Relaxed structures from a DFT study of NF3 adsorbed on Ru(0001), with a quarter layer of O in hcp hollows (2×2)

They can include metastable forms and reference structures, such as a clean host or a free molecule. Learned potentials proposed many of the starting structures, and made any amorphous part.

A slab (F3NO4Ru64), relaxed in r2SCAN+rVV10 with the first 32 atoms held:
72
Lattice="10.788 0 0 -5.394 9.3427 0 0 0 24" pbc="T T F"
Ru 0 1.557 5
Ru 2.697 1.557 5
Ru 5.394 1.557 5
Ru 8.091 1.557 5
Ru -1.349 3.893 5
Ru 1.349 3.893 5
Ru 4.045 3.893 5
Ru 6.743 3.893 5
Ru -2.697 6.229 5
Ru 0 6.229 5
Ru 2.697 6.229 5
Ru 5.394 6.229 5
Ru -4.045 8.564 5
Ru -1.349 8.564 5
Ru 1.349 8.564 5
Ru 4.045 8.564 5
Ru 1.349 0.779 7.126
Ru 4.045 0.779 7.126
Ru 6.743 0.779 7.126
Ru 9.44 0.779 7.126
Ru 0 3.114 7.126
Ru 2.697 3.114 7.126
Ru 5.394 3.114 7.126
Ru 8.091 3.114 7.126
Ru -1.349 5.45 7.126
Ru 1.349 5.45 7.126
Ru 4.045 5.45 7.126
Ru 6.743 5.45 7.126
Ru -2.697 7.786 7.126
Ru 0 7.786 7.126
Ru 2.697 7.786 7.126
Ru 5.394 7.786 7.126
Ru 0.008 1.553 9.215
Ru 5.401 1.553 9.214
Ru -2.69 6.225 9.215
Ru 2.704 6.225 9.214
Ru 2.703 1.527 9.273
Ru 8.097 1.528 9.275
Ru -1.32 3.902 9.275
Ru 1.322 3.908 9.269
Ru 4.074 3.904 9.271
Ru 6.717 3.908 9.268
Ru 0.006 6.199 9.273
Ru 5.399 6.199 9.272
Ru -4.016 8.575 9.273
Ru -1.374 8.579 9.27
Ru 1.377 8.575 9.273
Ru 4.02 8.58 9.27
Ru 2.697 3.114 11.266
Ru 8.091 3.115 11.284
Ru -0.001 7.787 11.266
Ru 5.394 7.786 11.266
Ru 1.434 0.73 11.365
Ru 3.971 0.736 11.366
Ru 6.825 0.723 11.359
Ru 9.367 0.729 11.359
Ru 0.008 3.203 11.358
Ru 5.385 3.201 11.353
Ru -1.258 5.407 11.358
Ru 1.274 5.407 11.363
Ru 4.13 5.401 11.363
Ru 6.663 5.413 11.357
Ru -2.696 7.872 11.365
Ru 2.697 7.872 11.363
O 0.004 1.556 12.492
O 5.411 1.561 12.495
O -2.688 6.215 12.497
O 2.705 6.224 12.495
F 8.132 3.014 13.714
N 7.269 3.933 14.458
F 6.571 3.056 15.225
F 8.163 4.456 15.338

A slab (F3NO4Ru64), relaxed in r2SCAN+rVV10 with the first 32 atoms held:
72
Lattice="10.788 0 0 -5.394 9.3427 0 0 0 24" pbc="T T F"
Ru 0 1.557 5
Ru 2.697 1.557 5
Ru 5.394 1.557 5
Ru 8.091 1.557 5
Ru -1.349 3.893 5
Ru 1.349 3.893 5
Ru 4.045 3.893 5
Ru 6.743 3.893 5
Ru -2.697 6.229 5
Ru 0 6.229 5
Ru 2.697 6.229 5
Ru 5.394 6.229 5
Ru -4.045 8.564 5
Ru -1.349 8.564 5
Ru 1.349 8.564 5
Ru 4.045 8.564 5
Ru 1.349 0.779 7.126
Ru 4.045 0.779 7.126
Ru 6.743 0.779 7.126
Ru 9.44 0.779 7.126
Ru 0 3.114 7.126
Ru 2.697 3.114 7.126
Ru 5.394 3.114 7.126
Ru 8.091 3.114 7.126
Ru -1.349 5.45 7.126
Ru 1.349 5.45 7.126
Ru 4.045 5.45 7.126
Ru 6.743 5.45 7.126
Ru -2.697 7.786 7.126
Ru 0 7.786 7.126
Ru 2.697 7.786 7.126
Ru 5.394 7.786 7.126
Ru 0.005 1.551 9.238
Ru -2.698 6.231 9.238
Ru 5.396 6.221 9.222
Ru 4.041 8.565 9.217
Ru 2.705 1.528 9.27
Ru 8.1 1.543 9.252
Ru 5.398 1.555 9.266
Ru -1.317 3.905 9.267
Ru 1.325 3.909 9.264
Ru 4.068 3.898 9.255
Ru 6.73 3.903 9.252
Ru 0.007 6.198 9.264
Ru 2.711 6.233 9.277
Ru -4.052 8.556 9.291
Ru -1.373 8.58 9.268
Ru 1.371 8.571 9.253
Ru 6.822 0.742 11.334
Ru 9.381 0.755 11.33
Ru 2.684 3.113 11.262
Ru 8.112 3.128 11.256
Ru 5.4 3.195 11.337
Ru 4.116 5.395 11.34
Ru 6.69 5.41 11.331
Ru -0.008 7.776 11.259
Ru 2.686 7.87 11.339
Ru 3.97 0.736 11.354
Ru 1.456 0.75 11.359
Ru 0.005 3.216 11.352
Ru -1.252 5.4 11.353
Ru 1.265 5.402 11.353
Ru -2.669 7.887 11.358
Ru 5.438 7.811 11.526
O 5.385 1.547 12.469
O 0.035 1.587 12.471
O -2.65 6.236 12.469
O 2.682 6.216 12.455
F 8.072 0.003 13
F 5.396 4.644 13.001
N 5.453 7.815 13.277
F -4.315 8.399 14.045

A slab (F3NO4Ru64), relaxed in r2SCAN+rVV10 with the first 32 atoms held:
72
Lattice="10.788 0 0 -5.394 9.3427 0 0 0 24" pbc="T T F"
Ru 0 1.557 5
Ru 2.697 1.557 5
Ru 5.394 1.557 5
Ru 8.091 1.557 5
Ru -1.349 3.893 5
Ru 1.349 3.893 5
Ru 4.045 3.893 5
Ru 6.743 3.893 5
Ru -2.697 6.229 5
Ru 0 6.229 5
Ru 2.697 6.229 5
Ru 5.394 6.229 5
Ru -4.045 8.564 5
Ru -1.349 8.564 5
Ru 1.349 8.564 5
Ru 4.045 8.564 5
Ru 1.349 0.779 7.126
Ru 4.045 0.779 7.126
Ru 6.743 0.779 7.126
Ru 9.44 0.779 7.126
Ru 0 3.114 7.126
Ru 2.697 3.114 7.126
Ru 5.394 3.114 7.126
Ru 8.091 3.114 7.126
Ru -1.349 5.45 7.126
Ru 1.349 5.45 7.126
Ru 4.045 5.45 7.126
Ru 6.743 5.45 7.126
Ru -2.697 7.786 7.126
Ru 0 7.786 7.126
Ru 2.697 7.786 7.126
Ru 5.394 7.786 7.126
Ru 0 1.559 9.24
Ru 5.391 1.564 9.25
Ru 6.713 3.91 9.243
Ru -2.707 6.229 9.22
Ru 2.702 6.225 9.243
Ru 2.693 1.53 9.265
Ru 8.096 1.541 9.251
Ru -1.322 3.899 9.266
Ru 1.323 3.903 9.267
Ru 4.075 3.898 9.268
Ru 0.014 6.216 9.26
Ru 5.407 6.201 9.267
Ru -4.023 8.579 9.266
Ru -1.365 8.572 9.265
Ru 1.362 8.554 9.251
Ru 4.03 8.574 9.255
Ru 3.955 0.735 11.347
Ru 6.819 0.728 11.341
Ru 9.383 0.753 11.342
Ru 2.715 3.112 11.272
Ru 8.083 3.132 11.313
Ru 1.276 5.379 11.349
Ru 4.101 5.419 11.34
Ru -0.005 7.776 11.293
Ru 5.423 7.761 11.27
Ru -2.7 7.882 11.348
Ru 2.721 7.861 11.343
Ru 1.435 0.728 11.357
Ru -0.007 3.203 11.36
Ru 5.375 3.167 11.425
Ru -1.253 5.404 11.35
Ru 6.699 5.451 11.429
O 5.346 1.461 12.498
O 0.032 1.568 12.481
O 2.692 6.196 12.468
O -2.599 6.307 12.513
N 6.8 3.87 12.619
F 2.71 9.317 12.994
F 0.05 7.769 13.203
F 6.79 3.887 14.021

A slab (F3NO4Ru64), relaxed in rev-vdW-DF2 with the first 32 atoms held:
72
Lattice="10.8452 0 0 -5.4226 9.3922 0 0 0 24.1272" pbc="T T F"
Ru 0 1.565 5.027
Ru 2.711 1.565 5.027
Ru 5.423 1.565 5.027
Ru 8.134 1.565 5.027
Ru -1.356 3.914 5.027
Ru 1.356 3.914 5.027
Ru 4.066 3.914 5.027
Ru 6.779 3.914 5.027
Ru -2.711 6.262 5.027
Ru 0 6.262 5.027
Ru 2.711 6.262 5.027
Ru 5.423 6.262 5.027
Ru -4.066 8.609 5.027
Ru -1.356 8.609 5.027
Ru 1.356 8.609 5.027
Ru 4.066 8.609 5.027
Ru 1.356 0.783 7.164
Ru 4.066 0.783 7.164
Ru 6.779 0.783 7.164
Ru 9.49 0.783 7.164
Ru 0 3.131 7.164
Ru 2.711 3.131 7.164
Ru 5.423 3.131 7.164
Ru 8.134 3.131 7.164
Ru -1.356 5.479 7.164
Ru 1.356 5.479 7.164
Ru 4.066 5.479 7.164
Ru 6.779 5.479 7.164
Ru -2.711 7.827 7.164
Ru 0 7.827 7.164
Ru 2.711 7.827 7.164
Ru 5.423 7.827 7.164
Ru 2.715 1.544 9.32
Ru 8.138 1.538 9.315
Ru 0.011 1.564 9.265
Ru 5.425 1.564 9.265
Ru -1.329 3.923 9.319
Ru 1.338 3.924 9.316
Ru 4.087 3.921 9.32
Ru 6.755 3.926 9.316
Ru 0.005 6.234 9.319
Ru 5.427 6.234 9.319
Ru -2.705 6.258 9.264
Ru 2.718 6.253 9.265
Ru -4.041 8.62 9.32
Ru -1.379 8.624 9.316
Ru 1.381 8.62 9.315
Ru 4.045 8.623 9.313
Ru 8.133 3.131 11.325
Ru 0 7.827 11.325
Ru 5.423 7.827 11.326
Ru 1.431 0.722 11.413
Ru 4 0.728 11.411
Ru 6.864 0.734 11.417
Ru 9.412 0.74 11.417
Ru -0.014 3.215 11.411
Ru 5.437 3.217 11.41
Ru -1.274 5.432 11.419
Ru 1.276 5.449 11.411
Ru 4.157 5.444 11.413
Ru 6.706 5.438 11.419
Ru -2.712 7.91 11.419
Ru 2.71 7.916 11.417
Ru 2.712 3.131 11.454
O 0.002 1.558 12.55
O 5.434 1.559 12.549
O 2.718 6.264 12.55
O -2.704 6.257 12.56
N 2.715 3.129 13.554
F 2.714 1.869 14.219
F 1.625 3.76 14.22
F 3.807 3.758 14.219

A slab (F3NO4Ru64), relaxed in vdW-DF2 with the first 32 atoms held:
72
Lattice="11.1785 0 0 -5.5893 9.6809 0 0 0 24.8688" pbc="T T F"
Ru 0 1.613 5.181
Ru 2.795 1.613 5.181
Ru 5.589 1.613 5.181
Ru 8.384 1.613 5.181
Ru -1.398 4.034 5.181
Ru 1.398 4.034 5.181
Ru 4.191 4.034 5.181
Ru 6.987 4.034 5.181
Ru -2.795 6.455 5.181
Ru 0 6.455 5.181
Ru 2.795 6.455 5.181
Ru 5.589 6.455 5.181
Ru -4.191 8.874 5.181
Ru -1.398 8.874 5.181
Ru 1.398 8.874 5.181
Ru 4.191 8.874 5.181
Ru 1.398 0.807 7.384
Ru 4.191 0.807 7.384
Ru 6.987 0.807 7.384
Ru 9.782 0.807 7.384
Ru 0 3.227 7.384
Ru 2.795 3.227 7.384
Ru 5.589 3.227 7.384
Ru 8.384 3.227 7.384
Ru -1.398 5.647 7.384
Ru 1.398 5.647 7.384
Ru 4.191 5.647 7.384
Ru 6.987 5.647 7.384
Ru -2.795 8.068 7.384
Ru 0 8.068 7.384
Ru 2.795 8.068 7.384
Ru 5.589 8.068 7.384
Ru 0.017 1.621 9.607
Ru 2.8 1.625 9.555
Ru 5.575 1.622 9.608
Ru 8.388 1.58 9.595
Ru -1.374 4.04 9.585
Ru 1.409 4.027 9.552
Ru 4.184 4.024 9.555
Ru 6.966 4.043 9.586
Ru 0.007 6.431 9.585
Ru 2.797 6.436 9.607
Ru 5.592 6.434 9.587
Ru -2.793 6.454 9.626
Ru -4.173 8.882 9.587
Ru -1.416 8.888 9.586
Ru 1.428 8.888 9.595
Ru 4.164 8.891 9.596
Ru 1.465 0.759 11.745
Ru 4.119 0.76 11.75
Ru 8.383 3.204 11.652
Ru -0.008 3.311 11.748
Ru 5.593 3.313 11.749
Ru -1.312 5.598 11.737
Ru 1.321 5.612 11.747
Ru 4.267 5.612 11.745
Ru 6.902 5.601 11.74
Ru 0.02 8.08 11.652
Ru 5.567 8.081 11.655
Ru -2.797 8.164 11.74
Ru 7.094 0.745 11.761
Ru 9.675 0.747 11.76
Ru 2.794 8.19 11.76
Ru 2.795 3.227 12.212
O -0.043 1.585 12.872
O 5.636 1.587 12.87
O -2.792 6.452 12.853
O 2.798 6.505 12.871
F -0.059 4.877 13.48
F 5.671 4.858 13.481
F -2.771 9.602 13.481
N 2.794 3.228 13.847

A slab (F3NO4Ru64), relaxed in rev-vdW-DF2 with the first 32 atoms held:
72
Lattice="10.8452 0 0 -5.4226 9.3922 0 0 0 24.1272" pbc="T T F"
Ru 0 1.565 5.027
Ru 2.711 1.565 5.027
Ru 5.423 1.565 5.027
Ru 8.134 1.565 5.027
Ru -1.356 3.914 5.027
Ru 1.356 3.914 5.027
Ru 4.066 3.914 5.027
Ru 6.779 3.914 5.027
Ru -2.711 6.262 5.027
Ru 0 6.262 5.027
Ru 2.711 6.262 5.027
Ru 5.423 6.262 5.027
Ru -4.066 8.609 5.027
Ru -1.356 8.609 5.027
Ru 1.356 8.609 5.027
Ru 4.066 8.609 5.027
Ru 1.356 0.783 7.164
Ru 4.066 0.783 7.164
Ru 6.779 0.783 7.164
Ru 9.49 0.783 7.164
Ru 0 3.131 7.164
Ru 2.711 3.131 7.164
Ru 5.423 3.131 7.164
Ru 8.134 3.131 7.164
Ru -1.356 5.479 7.164
Ru 1.356 5.479 7.164
Ru 4.066 5.479 7.164
Ru 6.779 5.479 7.164
Ru -2.711 7.827 7.164
Ru 0 7.827 7.164
Ru 2.711 7.827 7.164
Ru 5.423 7.827 7.164
Ru 2.708 1.54 9.311
Ru -0.002 1.566 9.289
Ru 5.422 1.571 9.301
Ru 8.139 1.55 9.3
Ru -1.332 3.92 9.313
Ru 1.332 3.923 9.315
Ru 4.094 3.918 9.313
Ru 6.752 3.929 9.29
Ru 5.435 6.237 9.313
Ru -2.72 6.261 9.27
Ru 0.012 6.251 9.31
Ru 2.717 6.259 9.292
Ru -4.047 8.623 9.312
Ru -1.37 8.616 9.313
Ru 1.367 8.6 9.302
Ru 4.054 8.618 9.304
Ru 2.729 3.129 11.333
Ru 5.452 7.801 11.331
Ru 1.44 0.733 11.415
Ru 3.975 0.741 11.405
Ru 6.853 0.733 11.399
Ru 9.436 0.758 11.401
Ru 8.129 3.147 11.375
Ru -0.006 3.217 11.417
Ru -1.262 5.432 11.408
Ru 1.285 5.408 11.407
Ru 4.12 5.448 11.398
Ru -0.006 7.817 11.361
Ru -2.718 7.921 11.405
Ru 2.736 7.898 11.401
Ru 5.402 3.184 11.482
Ru 6.733 5.48 11.487
O 0.033 1.577 12.546
O 2.705 6.228 12.535
O 5.373 1.47 12.561
O -2.614 6.34 12.578
N 6.836 3.888 12.674
F 2.728 9.375 13.067
F 0.04 7.811 13.283
F 6.826 3.902 14.104

A slab (F3NO4Ru64), relaxed in vdW-DF2 with the first 32 atoms held:
72
Lattice="11.1785 0 0 -5.5893 9.6809 0 0 0 24.8688" pbc="T T F"
Ru 0 1.613 5.181
Ru 2.795 1.613 5.181
Ru 5.589 1.613 5.181
Ru 8.384 1.613 5.181
Ru -1.398 4.034 5.181
Ru 1.398 4.034 5.181
Ru 4.191 4.034 5.181
Ru 6.987 4.034 5.181
Ru -2.795 6.455 5.181
Ru 0 6.455 5.181
Ru 2.795 6.455 5.181
Ru 5.589 6.455 5.181
Ru -4.191 8.874 5.181
Ru -1.398 8.874 5.181
Ru 1.398 8.874 5.181
Ru 4.191 8.874 5.181
Ru 1.398 0.807 7.384
Ru 4.191 0.807 7.384
Ru 6.987 0.807 7.384
Ru 9.782 0.807 7.384
Ru 0 3.227 7.384
Ru 2.795 3.227 7.384
Ru 5.589 3.227 7.384
Ru 8.384 3.227 7.384
Ru -1.398 5.647 7.384
Ru 1.398 5.647 7.384
Ru 4.191 5.647 7.384
Ru 6.987 5.647 7.384
Ru -2.795 8.068 7.384
Ru 0 8.068 7.384
Ru 2.795 8.068 7.384
Ru 5.589 8.068 7.384
Ru -2.806 6.454 9.549
Ru -0.004 1.614 9.57
Ru 2.791 1.583 9.6
Ru 5.589 1.622 9.587
Ru 8.391 1.598 9.587
Ru -1.371 4.043 9.605
Ru 1.37 4.045 9.602
Ru 4.225 4.04 9.6
Ru 6.958 4.051 9.574
Ru 0.013 6.441 9.598
Ru 5.603 6.422 9.6
Ru 2.801 6.453 9.573
Ru -4.167 8.89 9.602
Ru -1.414 8.881 9.599
Ru 1.409 8.862 9.587
Ru 4.178 8.884 9.588
Ru 7.069 0.75 11.746
Ru 2.817 3.227 11.672
Ru 8.393 3.237 11.735
Ru 5.62 8.037 11.671
Ru -0.006 8.056 11.699
Ru 2.826 8.15 11.747
Ru 1.492 0.751 11.77
Ru 4.083 0.755 11.759
Ru 9.721 0.778 11.75
Ru -0.006 3.326 11.774
Ru 5.557 3.29 11.846
Ru -1.285 5.594 11.765
Ru 1.316 5.563 11.76
Ru 4.26 5.609 11.751
Ru -2.8 8.182 11.76
Ru 6.928 5.657 11.85
O 5.531 1.507 12.903
O 0.038 1.628 12.893
O 2.792 6.414 12.871
O -2.688 6.543 12.918
N 7.054 4.005 13.008
F 2.848 9.628 13.466
F 0.032 8.041 13.66
F 7.087 3.998 14.52
